Relaxed structures: CdI2 on CdPSe3

In the stack, the two sheets are strained by up to about 3% to share a cell.

The stack (Cd17I18P8Se24), relaxed in r2SCAN+rVV10:
67
Lattice="12.903 0 0 -6.4515 11.1743 0 0 0 24.7021" pbc="T T F"
Se -1.012 1.9 6.986
Se 5.442 1.9 6.983
Se 2.083 3.759 6.983
Se 8.536 3.765 6.983
Se -1.075 5.51 6.981
Se 5.375 5.512 6.983
Se -4.236 7.489 6.984
Se 2.217 7.488 6.981
Se -1.14 9.349 6.981
Se 5.31 9.348 6.987
Se -4.298 11.1 6.985
Se 2.153 11.098 6.984
P -0.001 3.725 7.637
P 6.451 3.725 7.636
P -3.224 9.312 7.637
P 3.225 9.311 7.639
Cd 3.227 1.862 8.718
Cd 9.678 1.863 8.716
Cd 6.45 7.448 8.716
Cd -0.001 7.45 8.712
Cd -0.001 0.001 8.831
Cd 6.45 -0.001 8.83
Cd -3.226 5.586 8.831
Cd 3.228 5.588 8.829
P -0.001 3.727 9.907
P 6.451 3.726 9.904
P -3.22 9.311 9.906
P 3.223 9.309 9.911
Se 7.538 1.944 10.549
Se 1.021 5.554 10.541
Se 1.068 1.942 10.571
Se -2.081 3.694 10.576
Se 4.367 3.675 10.561
Se 7.452 5.552 10.564
Se -2.156 7.515 10.557
Se 4.299 7.525 10.575
Se -5.304 9.28 10.558
Se 1.133 9.279 10.558
Se -2.213 11.133 10.573
Se 4.234 11.129 10.573
I 2.467 1.409 14.265
I 6.751 1.404 14.279
I 11.065 1.418 14.264
I 0.3 5.129 14.284
I 4.613 5.145 14.265
I 8.92 5.134 14.263
I -1.838 8.87 14.27
I 2.47 8.86 14.271
I 6.749 8.857 14.278
Cd 0.309 0.172 15.978
Cd 4.61 0.169 15.975
Cd 8.911 0.17 15.979
Cd -1.842 3.894 15.975
Cd 2.461 3.894 15.977
Cd 6.762 3.896 15.976
Cd -3.99 7.619 15.976
Cd 0.31 7.621 15.978
Cd 4.61 7.619 15.977
I 0.312 2.651 17.682
I 4.61 2.656 17.681
I 8.911 2.653 17.68
I -1.842 6.381 17.682
I 2.459 6.377 17.681
I 6.764 6.376 17.682
I -3.992 10.102 17.68
I 0.312 10.101 17.684
I 4.611 10.106 17.683
